Relaxed structures from a DFT study of interstitial H near the interface of Hf0.5Zr0.5O2/SiO2 on Si(001)

They can include metastable forms and reference structures, such as a clean host or a free molecule. Learned potentials proposed many of the starting structures, and made any amorphous part.

A periodic cell (H5Hf17O130Si122Zr16, charge +1), relaxed in r2SCAN:
290
Lattice="10.8885 0 0 0 10.8885 0 1.0861 -0.355 38.0228" pbc="T T T"
O 2.872 2.708 0.119
O 8.332 8.094 0.165
Si 4.041 3.843 0.291
Si 9.463 9.262 0.286
Si 1.618 1.709 0.439
Si 2.002 7.039 0.369
Si 4.109 9.364 0.406
Si 7.231 6.946 0.512
Si 7.521 1.79 0.589
Si 9.19 3.57 0.614
Si 0.252 8.141 1.55
Si 2.848 0.029 1.622
Si 8.489 0.01 1.732
Si 5.683 2.775 1.661
Si 3.031 5.454 1.713
Si 5.644 8.177 1.73
Si 8.33 5.372 1.822
Si 0.119 2.756 1.852
Si 4.284 1.367 2.983
Si 9.801 6.79 3.013
Si 1.542 9.522 3.008
Si 1.571 4.151 3.075
Si 4.351 6.794 3.123
Si 7.037 9.557 3.051
Si 9.798 1.29 3.2
Si 6.934 4.095 3.172
Si 5.64 0.018 4.391
Si 2.939 2.732 4.381
Si 8.361 2.699 4.449
Si 2.926 8.18 4.391
Si 8.412 8.16 4.378
Si 0.23 5.484 4.451
Si 5.651 5.463 4.54
Si 0.269 10.833 4.501
Si 1.618 1.369 5.797
Si 6.993 1.355 5.79
Si 4.26 4.075 5.809
Si 9.744 4.087 5.784
Si 1.583 6.84 5.793
Si 7.066 6.831 5.812
Si 4.294 9.536 5.771
Si 9.744 9.495 5.802
Si 8.374 -0.007 7.125
Si 0.226 2.725 7.142
Si 5.648 2.725 7.145
Si 2.922 5.466 7.146
Si 5.673 8.188 7.147
Si 2.962 0.014 7.168
Si 8.403 5.447 7.171
Si 0.217 8.156 7.17
Si 4.325 1.377 8.533
Si 9.728 1.359 8.487
Si 1.572 4.113 8.504
Si 7.009 4.08 8.507
Si 4.305 6.806 8.503
Si 9.754 6.806 8.546
Si 1.579 9.527 8.508
Si 7.038 9.545 8.516
Si 11.068 -0.022 9.841
Si 2.966 2.783 9.849
Si 5.705 0.025 9.881
Si 8.359 2.707 9.863
Si 5.66 5.444 9.873
Si 11.108 5.443 9.897
Si 2.961 8.179 9.866
Si 8.379 8.177 9.89
Si 1.572 1.38 11.088
Si 9.693 4.085 11.209
Si 1.595 6.822 11.231
Si 7 6.816 11.236
Si 4.362 9.537 11.209
Si 7.039 1.361 11.3
Si 4.329 4.105 11.286
Si 9.717 9.538 11.281
Si 2.977 0.086 12.418
Si 11.071 2.658 12.448
Si 2.977 5.517 12.618
Si 8.35 5.463 12.591
Si 5.69 8.185 12.643
Si 11.122 8.177 12.595
Si 8.342 -0.034 12.712
Si 5.691 2.731 12.674
Si 1.54 4.044 13.725
Si 1.678 9.612 13.768
Si 4.292 1.313 13.946
Si 9.796 1.33 13.948
Si 9.743 6.819 13.948
Si 7.023 4.126 14.049
Si 4.263 6.925 14.061
Si 7.01 9.487 14.168
Si 2.638 2.521 15.078
Si 10.952 5.19 15.087
Si 0.571 0.194 15.186
Si 8.743 2.979 15.208
Si 3.289 8.777 15.241
Si 5.859 5.776 15.326
Si 5.104 10.404 15.26
Si 8.248 7.855 15.471
O 1.582 1.399 15.635
O 9.862 4.092 15.707
O 7.071 6.771 15.79
H 0.859 5.821 16.165
O 3.079 3.34 16.416
O 8.19 2.21 16.544
O 11.213 10.261 16.592
H 5.381 -0.051 16.661
O 5.109 5.432 16.735
O 2.502 8.655 16.712
O 8.918 8.125 16.959
Si 1.297 9.37 17.555
O 6.495 3.6 17.919
Si 7.87 2.754 18.03
Si 2.603 3.397 17.958
O 10.032 5.936 17.987
O 1.078 3.994 18.076
Si 5.313 4.68 18.138
Si 9.792 7.528 18.196
O 11.232 8.261 18.252
O 9.237 3.498 18.539
O 2.68 1.915 18.578
Si 10.516 4.523 18.633
O 3.833 4.224 18.655
O 1.98 10.267 18.722
O 7.449 1.55 19
O 5.926 5.616 19.316
Si 2.072 0.778 19.53
O 9.007 7.758 19.634
O 0.568 1.289 19.905
O 6.654 10.122 20.001
O 10.76 4.795 20.208
Si 7.527 0.591 20.277
O 9.119 0.284 20.47
Si 6.378 5.243 20.823
O 2.936 0.62 20.889
Si 10.39 1.057 21.066
O 7.838 4.617 21.105
Si 9.213 8.038 21.219
Hf 6.002 8.84 21.319
O 5.304 4.189 21.474
O 6.358 6.714 21.531
O 10.396 9.003 21.556
O 7.074 1.258 21.673
O 3.277 5.788 21.703
Zr 9.749 4.516 21.81
O 10.039 2.446 21.907
O 4.151 8.274 21.957
O 7.87 8.622 22.045
O 9.364 6.65 22.109
O 2.859 3.178 22.196
Si 3.908 4.392 22.226
O 1.554 7.704 22.189
O 11.041 0.319 22.364
Si 3.024 7.206 22.416
O 5.412 10.309 22.601
Hf 3.149 1.078 22.789
Zr 0.69 9.255 23.135
O 11.319 4.835 23.178
O 2.581 10.006 23.311
Zr 7.602 6.676 23.354
Hf 6.583 0.889 23.556
O 4.896 1.974 23.61
O 1.603 1.851 23.777
O 3.855 4.617 23.89
O 6.474 5.051 23.852
Hf 10.44 1.586 23.957
O 8.416 2 24.031
O 8.873 4.903 23.971
O 3.34 7.216 24.093
O 5.885 7.642 24.1
Zr 4.44 9.223 24.148
Hf 1.862 3.858 24.205
O 11.484 7.858 24.718
O 10.631 -0.213 24.791
Zr 10.44 6.047 24.783
O 8.734 7.481 24.849
O 6.258 10.178 24.915
Zr 7.525 3.647 25.048
Hf 5.044 5.96 25.018
O 3.712 0.36 25.12
O 10.989 3.114 25.295
O 1.401 5.495 25.52
O 6.582 1.706 25.579
Zr 4.546 2.243 25.779
O 2.7 3.053 25.966
O 5.599 4.064 25.964
Hf 2.151 7.342 26.058
O 3.703 8.787 26.078
O 6.716 6.306 26.376
O 3.778 6.07 26.566
O 8.648 9.746 26.605
O 9.805 6.032 26.684
Zr 6.841 -0.238 26.788
Hf 8.316 7.587 26.848
Hf 10.541 10.478 26.826
O 1.257 9.138 26.937
O 1.464 0.823 26.959
O 7.997 3.767 26.965
Zr 3.033 10.499 26.952
O 9.935 1.502 27.113
Hf 0.911 2.763 27.181
O 4.724 0.889 27.402
O 6.505 8.823 27.627
Zr 6.491 4.942 27.934
O 1.874 6.874 28.117
O 7.284 1.143 28.239
O 9.959 7.916 28.18
O 10.378 3.946 28.274
Hf 8.861 2.533 28.441
O 4.892 3.645 28.447
O 2.208 3.786 28.419
Zr 3.354 5.474 28.533
O 8.032 6.163 28.628
Hf 9.961 5.877 28.855
O 5.207 6.419 28.913
O 2.778 9.698 28.944
O 10.612 10.352 28.931
Zr 11.715 8.521 29.053
Zr 5.592 1.876 29.239
Hf 5.735 8.352 29.444
O 0.855 1.93 29.495
O 7.267 3.476 29.472
O 5.379 10.483 29.734
O 3.689 1.509 29.932
Hf 2.341 2.973 30.294
O 11.09 6.931 30.292
O 9.207 1.889 30.353
O 7.336 8.23 30.448
O 3.063 5.061 30.461
Hf 3.574 10.381 30.586
Zr 10.842 0.513 30.654
O 9.544 4.675 30.845
O 4.379 8.482 30.989
O 0.931 9.415 30.97
O 5.84 2.457 31.319
Zr 7.895 3.233 31.47
O 1.933 0.92 31.706
O 1.12 3.962 31.752
Si 7.671 8.467 32.007
Si 10.544 4.514 32.079
O 3.513 3.26 32.167
O 7.083 4.96 32.168
Hf 11.145 7.984 32.21
O 9.161 7.98 32.253
O 9.839 0.099 32.371
O 2.336 7.156 32.355
O 7.391 10.006 32.398
Si 4.859 2.497 32.615
Zr 2.803 5.151 32.565
O 7.781 1.734 32.756
O 3.098 9.819 32.772
O 6.498 7.621 32.851
Si 8.371 0.263 33.027
O 4.276 1.019 32.978
O 10.844 5.9 32.957
O 4.747 5.95 33.049
Hf 3.988 8.004 33.025
Si 2.714 0.478 33.082
O 9.834 3.493 33.148
Si 6.41 5.979 33.186
O 5.431 3.268 33.932
H 10.612 5.806 33.911
O 11.179 8.764 34.028
O 1.916 0.768 34.416
O 2.342 5.214 34.48
O 8.257 0.078 34.648
O 7.187 5.852 34.608
Si 9.989 3.39 34.825
O 3.373 7.611 34.875
O 11.503 2.854 35.191
O 9.678 4.943 35.24
O 9.248 7.476 35.303
O 3.475 2.539 35.406
O 8.752 2.541 35.368
Si 5.106 2.782 35.48
Si 2.395 6.463 35.522
Si 10.73 8.188 35.462
O 6.185 1.552 35.63
Si 1.959 1.93 35.559
Si 8.491 6.065 35.565
Si 7.799 1.241 35.676
O 11.766 6.979 35.768
O 5.439 3.811 36.696
O 10.805 9.248 36.702
O 1.884 1.232 37.009
O 2.828 5.901 36.974
O 7.931 5.934 37.068
O 8.172 0.779 37.16
H 5.837 9.586 37.214
H 10.718 3.657 37.294
O 4.113 7.875 37.934

A periodic cell (H5Hf17O130Si122Zr16, charge -1), relaxed in r2SCAN:
290
Lattice="10.8885 0 0 0 10.8885 0 1.0861 -0.355 38.0228" pbc="T T T"
O 2.865 2.721 0.18
O 8.364 8.145 0.24
Si 4.045 3.848 0.297
Si 7.247 6.961 0.317
Si 9.506 9.293 0.272
Si 1.611 1.712 0.436
Si 2.023 7.049 0.378
Si 4.13 9.383 0.411
Si 7.532 1.786 0.561
Si 9.215 3.557 0.597
Si 2.856 0.04 1.623
Si 5.698 2.777 1.65
Si 0.268 8.149 1.55
Si 8.508 0.023 1.726
Si 8.316 5.395 1.718
Si 3.047 5.461 1.724
Si 5.688 8.158 1.668
Si 0.118 2.749 1.868
Si 4.297 1.374 2.976
Si 9.789 6.78 2.968
Si 1.557 9.524 3.007
Si 7.046 9.55 3.016
Si 6.963 4.119 3.127
Si 1.578 4.154 3.071
Si 4.382 6.813 3.1
Si 9.799 1.292 3.211
Si 8.42 8.158 4.35
Si 5.654 0.011 4.37
Si 2.95 2.736 4.375
Si 8.366 2.717 4.436
Si 0.223 5.489 4.428
Si 2.947 8.183 4.38
Si 5.671 5.467 4.513
Si 0.277 10.829 4.499
Si 1.626 1.37 5.79
Si 6.999 1.36 5.771
Si 4.276 4.083 5.792
Si 9.752 4.093 5.776
Si 1.588 6.841 5.77
Si 7.077 6.834 5.796
Si 4.308 9.54 5.763
Si 9.749 9.487 5.789
Si 8.379 -0.006 7.109
Si 0.232 2.727 7.133
Si 5.654 2.726 7.133
Si 2.928 5.469 7.129
Si 5.683 8.187 7.137
Si 2.971 0.015 7.161
Si 8.409 5.45 7.164
Si 0.225 8.154 7.159
Si 4.331 1.38 8.527
Si 9.733 1.358 8.477
Si 1.58 4.114 8.495
Si 7.015 4.08 8.498
Si 4.31 6.807 8.492
Si 9.762 6.806 8.54
Si 1.585 9.526 8.5
Si 7.045 9.546 8.507
Si 11.072 -0.023 9.835
Si 2.97 2.783 9.845
Si 5.709 0.025 9.874
Si 8.364 2.705 9.856
Si 5.663 5.443 9.866
Si 11.114 5.441 9.892
Si 2.966 8.178 9.861
Si 8.385 8.177 9.884
Si 1.575 1.379 11.085
Si 9.698 4.082 11.207
Si 1.6 6.82 11.228
Si 7.003 6.814 11.231
Si 4.366 9.537 11.206
Si 7.042 1.359 11.297
Si 4.332 4.105 11.283
Si 9.722 9.537 11.278
Si 2.979 0.084 12.417
Si 11.074 2.655 12.451
Si 2.979 5.515 12.619
Si 8.351 5.458 12.59
Si 5.692 8.182 12.641
Si 11.124 8.172 12.593
Si 8.344 -0.037 12.71
Si 5.692 2.729 12.672
Si 1.543 4.041 13.73
Si 1.679 9.608 13.767
Si 4.292 1.313 13.947
Si 9.744 6.814 13.947
Si 9.795 1.326 13.951
Si 7.023 4.121 14.054
Si 4.265 6.923 14.064
Si 7.014 9.482 14.167
Si 2.638 2.518 15.088
Si 10.95 5.184 15.092
Si 0.569 0.185 15.188
Si 8.738 2.968 15.219
Si 3.29 8.778 15.246
Si 5.857 5.772 15.335
Si 5.108 10.402 15.258
Si 8.253 7.848 15.475
O 1.581 1.391 15.63
O 9.858 4.085 15.702
O 7.072 6.767 15.79
H 0.854 5.814 16.171
O 3.068 3.324 16.433
O 8.19 2.197 16.554
O 11.214 10.256 16.593
H 5.386 -0.053 16.658
O 5.104 5.432 16.742
O 2.505 8.664 16.716
O 8.926 8.116 16.958
Si 1.299 9.373 17.569
O 6.49 3.595 17.897
Si 7.862 2.746 18.044
Si 2.593 3.388 17.98
O 10.034 5.931 17.994
O 1.071 3.992 18.086
Si 5.312 4.675 18.148
Si 9.792 7.522 18.209
O 11.236 8.254 18.246
O 9.231 3.495 18.532
O 2.667 1.91 18.606
O 3.83 4.219 18.657
Si 10.509 4.52 18.66
O 1.978 10.271 18.73
O 7.426 1.553 19.016
O 5.931 5.605 19.319
Si 2.068 0.771 19.571
O 9.002 7.764 19.632
O 11.449 1.27 19.932
O 6.633 10.121 20.014
O 10.749 4.788 20.226
Si 7.511 0.586 20.299
O 9.108 0.284 20.457
Si 6.38 5.243 20.838
O 2.934 0.607 20.918
Si 10.369 1.049 21.092
O 7.833 4.597 21.092
Si 9.208 8.039 21.227
Hf 5.992 8.849 21.36
O 5.295 4.197 21.478
O 6.371 6.72 21.526
O 10.406 8.988 21.542
O 7.072 1.247 21.695
O 3.268 5.784 21.708
Zr 9.737 4.505 21.848
O 10.023 2.444 21.912
O 4.136 8.269 21.916
O 9.344 6.643 22.096
O 7.876 8.636 22.053
O 2.868 3.165 22.208
Si 3.901 4.392 22.244
O 1.546 7.697 22.195
O 10.994 0.302 22.39
Si 3.02 7.208 22.417
O 5.386 10.324 22.622
Hf 3.16 1.071 22.837
O 11.312 4.82 23.184
Zr 0.677 9.244 23.156
O 2.564 9.992 23.319
Zr 7.601 6.685 23.378
Hf 6.579 0.891 23.596
O 4.904 1.989 23.631
O 1.588 1.839 23.771
O 6.47 5.058 23.849
O 3.843 4.627 23.9
Hf 10.429 1.569 24.003
O 8.41 2.001 24.042
O 8.867 4.903 23.966
O 3.346 7.229 24.088
O 5.88 7.659 24.082
Hf 1.853 3.847 24.23
Zr 4.426 9.235 24.181
O 11.477 7.846 24.723
Zr 10.433 6.037 24.812
O 10.617 10.655 24.808
O 8.737 7.488 24.852
O 6.247 10.183 24.936
Hf 5.043 5.964 25.029
O 3.711 0.358 25.103
Zr 7.514 3.649 25.075
O 10.987 3.104 25.312
O 1.402 5.492 25.521
O 6.583 1.708 25.6
Zr 4.543 2.24 25.822
O 2.698 3.034 25.963
O 5.588 4.06 25.959
Hf 2.151 7.338 26.077
O 3.706 8.787 26.092
O 6.713 6.291 26.36
O 3.772 6.066 26.56
O 8.618 9.766 26.602
O 9.787 6.006 26.684
Zr 6.812 -0.235 26.834
O 1.448 0.806 26.919
Hf 8.299 7.602 26.864
O 1.255 9.137 26.932
Hf 10.518 10.462 26.865
O 7.994 3.765 26.976
Zr 3.009 10.49 26.978
O 9.92 1.492 27.128
Hf 0.906 2.739 27.232
O 4.712 0.872 27.407
O 6.507 8.801 27.626
Zr 6.491 4.934 27.952
O 1.896 6.89 28.107
O 9.944 7.931 28.13
O 7.279 1.15 28.261
O 10.378 3.943 28.295
O 4.901 3.63 28.449
O 2.23 3.763 28.399
Hf 8.867 2.523 28.495
Zr 3.341 5.471 28.559
O 8.006 6.196 28.617
Hf 9.936 5.876 28.871
O 5.2 6.396 28.915
O 2.767 9.716 28.945
O 10.594 10.345 28.946
Zr 11.704 8.524 29.075
Zr 5.599 1.882 29.299
O 0.887 1.875 29.43
O 7.285 3.496 29.492
Hf 5.745 8.33 29.465
O 5.399 10.484 29.722
O 3.705 1.51 29.961
O 11.079 6.936 30.207
Hf 2.317 2.968 30.308
O 9.241 1.891 30.369
O 2.912 5.091 30.445
O 7.335 8.177 30.468
Hf 3.591 10.371 30.6
Zr 10.862 0.498 30.692
O 9.512 4.714 30.857
O 4.394 8.482 30.96
O 0.919 9.385 30.981
O 5.812 2.528 31.331
Zr 7.895 3.29 31.538
O 1.941 0.894 31.703
O 1.013 3.729 31.72
Si 7.674 8.421 32.032
Si 10.546 4.549 32.089
O 3.46 3.365 32.167
O 7.013 4.939 32.227
O 9.188 7.991 32.227
O 2.389 7.251 32.338
Hf 11.16 7.906 32.27
O 9.832 0.109 32.383
O 7.394 9.978 32.37
Si 4.803 2.609 32.612
Zr 2.509 5.215 32.566
O 7.764 1.719 32.736
O 11.234 5.858 32.724
O 3.201 9.851 32.753
O 6.495 7.595 32.876
Si 8.35 0.246 33.017
O 4.262 1.116 32.979
O 4.665 5.97 32.978
Hf 4.061 7.971 33.043
Si 2.746 0.483 33.082
O 9.774 3.601 33.189
Si 6.31 5.94 33.269
H 8.845 6.044 33.77
O 5.411 3.327 33.94
O 11.231 8.761 34.041
O 1.951 0.748 34.425
O 2.426 5.236 34.526
O 8.197 0.034 34.633
O 6.847 5.826 34.778
Si 10.009 3.442 34.863
O 3.434 7.643 34.902
O 11.541 2.853 35.167
Si 8.522 6.079 35.249
O 8.838 2.442 35.331
O 3.496 2.53 35.439
O 9.279 7.579 35.437
Si 1.972 1.933 35.547
Si 5.119 2.814 35.474
O 9.691 4.847 35.533
Si 2.451 6.496 35.544
Si 10.763 8.195 35.483
O 6.21 1.595 35.621
Si 7.815 1.23 35.651
O 11.855 7.049 35.853
O 5.432 3.812 36.724
O 10.88 9.297 36.72
O 7.956 6.043 36.9
O 1.891 1.241 37.014
O 2.892 5.904 36.997
O 8.155 0.763 37.155
H 5.834 9.623 37.219
H 10.842 3.585 37.306
O 4.115 7.907 37.971

A periodic cell (H5Hf17O130Si122Zr16, charge -1), relaxed in r2SCAN:
290
Lattice="10.8885 0 0 0 10.8885 0 1.0861 -0.355 38.0228" pbc="T T T"
O 2.817 2.768 0.144
Si 1.908 7.134 0.217
Si 3.981 3.911 0.268
O 8.257 8.166 0.264
Si 9.346 9.377 0.317
Si 1.56 1.759 0.396
Si 4.067 9.436 0.401
Si 7.176 6.983 0.515
Si 7.468 1.87 0.592
Si 9.148 3.629 0.61
Si 0.194 8.229 1.491
Si 2.795 0.094 1.613
Si 2.926 5.547 1.624
Si 5.621 2.849 1.653
Si 5.578 8.219 1.726
Si 8.393 0.092 1.778
Si 0.064 2.791 1.839
Si 8.29 5.425 1.829
Si 4.231 1.43 2.973
Si 1.519 4.214 3.03
Si 9.764 6.866 2.984
Si 1.48 9.575 2.985
Si 4.258 6.836 3.086
Si 6.956 9.605 3.061
Si 9.74 1.352 3.212
Si 6.885 4.149 3.168
Si 5.569 0.07 4.394
Si 2.882 2.797 4.359
Si 0.178 5.538 4.423
Si 2.861 8.231 4.373
Si 8.36 8.211 4.364
Si 0.217 -0.008 4.492
Si 8.305 2.756 4.457
Si 5.579 5.518 4.513
Si 1.565 1.424 5.781
Si 6.938 1.399 5.787
Si 4.207 4.124 5.797
Si 9.694 4.147 5.774
Si 1.528 6.884 5.779
Si 7.004 6.88 5.792
Si 9.692 9.541 5.795
Si 4.228 9.582 5.765
Si 8.321 0.035 7.12
Si 5.593 2.77 7.139
Si 11.06 2.775 7.131
Si 2.87 5.512 7.136
Si 5.617 8.234 7.136
Si 2.902 0.063 7.161
Si 8.343 5.496 7.16
Si 11.051 8.197 7.162
Si 4.274 1.416 8.528
Si 9.678 1.401 8.479
Si 6.96 4.12 8.501
Si 1.523 4.154 8.497
Si 4.256 6.847 8.496
Si 9.7 6.846 8.54
Si 1.526 9.567 8.503
Si 6.987 9.583 8.511
Si 11.016 0.017 9.837
Si 2.916 2.821 9.845
Si 5.654 0.061 9.878
Si 8.31 2.744 9.859
Si 5.61 5.483 9.869
Si 11.056 5.479 9.892
Si 2.912 8.217 9.862
Si 8.328 8.213 9.888
Si 1.526 1.413 11.085
Si 9.65 4.115 11.21
Si 6.955 6.846 11.237
Si 1.548 6.854 11.227
Si 4.318 9.566 11.21
Si 6.992 1.393 11.298
Si 4.282 4.139 11.284
Si 9.668 9.572 11.279
Si 2.93 0.115 12.414
Si 11.029 2.687 12.453
Si 2.93 5.547 12.619
Si 8.304 5.488 12.594
Si 5.648 8.211 12.648
Si 11.074 8.207 12.592
Si 8.295 -0.005 12.713
Si 5.644 2.762 12.672
Si 1.503 4.069 13.735
Si 1.638 9.635 13.764
Si 4.248 1.337 13.941
Si 9.702 6.842 13.947
Si 9.757 1.35 13.95
Si 6.983 4.144 14.055
Si 4.227 6.941 14.067
Si 6.975 9.51 14.175
Si 2.602 2.542 15.089
Si 10.908 5.211 15.093
Si 0.532 0.208 15.192
Si 8.7 2.988 15.219
Si 3.253 8.797 15.234
Si 5.822 5.788 15.343
Si 5.064 10.429 15.255
Si 8.218 7.871 15.484
O 1.538 1.421 15.627
O 9.814 4.112 15.695
O 7.03 6.796 15.785
H 0.811 5.844 16.17
O 3.054 3.336 16.431
O 8.162 2.205 16.549
O 11.185 10.274 16.595
H 5.332 -0.022 16.656
O 2.469 8.67 16.698
O 5.093 5.429 16.753
O 8.898 8.117 16.966
Si 1.273 9.383 17.563
O 6.466 3.573 17.912
Si 2.58 3.392 17.982
O 10.018 5.933 17.998
Si 7.848 2.738 18.05
O 1.055 3.994 18.07
Si 5.303 4.67 18.16
Si 9.774 7.523 18.214
O 11.214 8.261 18.237
O 9.22 3.494 18.521
O 2.656 1.912 18.599
O 3.814 4.222 18.662
Si 10.497 4.518 18.66
O 1.973 10.273 18.715
O 7.438 1.531 19.015
O 5.938 5.597 19.322
Si 2.074 0.765 19.569
O 8.997 7.766 19.64
O 0.571 1.255 19.946
O 6.649 10.098 20.02
O 10.755 4.772 20.222
Si 7.525 0.564 20.301
O 9.122 0.263 20.459
Si 6.41 5.224 20.836
O 2.958 0.587 20.901
Si 10.38 1.025 21.106
O 7.861 4.568 21.072
Si 9.23 8.024 21.236
Hf 6.017 8.823 21.373
O 5.325 4.173 21.468
O 6.412 6.7 21.525
O 10.444 8.954 21.546
O 7.088 1.228 21.695
O 3.296 5.757 21.705
O 10.045 2.422 21.92
Zr 9.758 4.476 21.855
O 4.162 8.237 21.906
O 9.364 6.618 22.089
O 7.905 8.625 22.069
O 2.906 3.134 22.199
Si 3.933 4.365 22.236
O 1.573 7.66 22.217
O 10.997 0.268 22.4
Si 3.051 7.179 22.424
O 5.399 10.303 22.628
Hf 3.202 1.034 22.822
O 11.351 4.791 23.176
Zr 0.709 9.216 23.171
O 2.598 9.967 23.316
Zr 7.636 6.664 23.386
Hf 6.613 0.856 23.599
O 4.932 1.951 23.639
O 1.627 1.796 23.754
O 6.508 5.029 23.831
O 3.877 4.598 23.89
Hf 10.469 1.521 24.028
O 8.451 1.959 24.043
O 8.907 4.878 23.962
O 3.389 7.201 24.092
O 5.915 7.634 24.077
Hf 1.89 3.807 24.219
Zr 4.456 9.21 24.199
O 11.531 7.825 24.748
Zr 10.489 6.014 24.797
O 8.796 7.47 24.836
O 10.685 10.607 24.826
O 6.3 10.142 24.932
Hf 5.079 5.928 25.016
O 3.762 0.3 25.128
Zr 7.555 3.618 25.062
O 11.039 3.062 25.308
O 1.452 5.458 25.514
O 6.623 1.672 25.594
Zr 4.585 2.196 25.825
O 2.743 2.992 25.944
O 5.635 4.024 25.938
Hf 2.202 7.294 26.105
O 3.765 8.737 26.113
O 6.77 6.253 26.33
O 3.831 6.017 26.568
O 8.674 9.736 26.591
O 9.834 5.972 26.663
Hf 8.361 7.573 26.849
Zr 6.866 10.61 26.829
O 1.515 0.749 26.922
Hf 10.585 10.39 26.892
O 8.05 3.73 26.96
O 1.331 9.087 26.974
Zr 3.065 10.431 27.018
O 9.99 1.433 27.125
Hf 0.974 2.688 27.225
O 4.775 0.834 27.413
O 6.59 8.748 27.627
Zr 6.545 4.907 27.923
O 1.967 6.846 28.134
O 10.007 7.907 28.107
O 7.355 1.118 28.225
O 10.447 3.9 28.253
O 4.963 3.591 28.413
O 2.3 3.712 28.384
Hf 8.943 2.485 28.471
Zr 3.405 5.43 28.577
O 8.048 6.178 28.597
Hf 9.989 5.834 28.84
O 5.275 6.36 28.936
O 2.805 9.686 29.014
O 10.653 10.294 28.971
Zr 0.847 8.459 29.155
Zr 5.678 1.858 29.257
O 0.944 1.823 29.41
O 7.329 3.438 29.463
Hf 5.916 8.273 29.489
O 5.525 10.441 29.686
O 3.801 1.465 29.948
O 11.111 6.849 30.183
Hf 2.39 2.896 30.287
O 9.28 1.84 30.353
O 2.989 4.98 30.447
O 7.521 8.166 30.498
Hf 3.734 10.337 30.598
Zr 10.94 0.449 30.707
O 9.55 4.618 30.757
O 4.565 8.474 30.968
O 11.748 9.309 31.076
O 5.851 2.521 31.315
Zr 7.939 3.207 31.493
O 2.033 0.836 31.658
O 1.046 3.592 31.688
Si 10.596 4.454 31.968
Si 7.843 8.323 32.078
O 3.483 3.292 32.201
O 7.127 4.914 32.183
O 2.543 7.144 32.17
O 9.955 0.223 32.444
O 9.263 7.689 32.376
Hf 11.276 7.849 32.498
O 7.625 9.877 32.453
Si 4.853 2.564 32.603
Zr 2.527 5.137 32.578
O 11.271 5.746 32.612
O 7.771 1.657 32.72
O 3.244 9.796 32.734
O 6.577 7.55 32.862
O 4.338 1.055 32.969
Hf 4.135 7.898 33.004
Si 8.467 0.242 33.058
Si 2.807 0.435 33.055
O 9.76 3.59 33.114
O 4.788 5.9 33.094
Si 6.43 5.908 33.216
O 5.461 3.301 33.926
H 1.325 7.191 34.025
O 10.919 9.01 34.111
O 1.978 0.769 34.369
O 2.337 5.257 34.513
O 7.221 5.79 34.636
O 8.283 0.104 34.682
Si 9.995 3.469 34.773
O 3.403 7.725 34.821
O 11.505 2.868 35.119
O 8.774 2.581 35.331
O 9.708 4.964 35.327
Si 2.193 6.694 35.347
O 3.488 2.553 35.401
O 9.182 7.528 35.406
Si 1.961 1.954 35.487
Si 5.111 2.819 35.456
Si 10.599 8.37 35.545
O 6.2 1.601 35.638
Si 8.517 6.068 35.582
Si 7.818 1.299 35.658
O 11.74 7.352 36.108
O 5.416 3.842 36.693
O 2.752 6.061 36.827
O 10.53 9.481 36.769
O 1.856 1.284 36.966
O 7.918 5.945 37.094
O 8.16 0.863 37.167
H 5.828 9.682 37.242
H 10.706 3.69 37.295
O 4.063 7.976 37.92
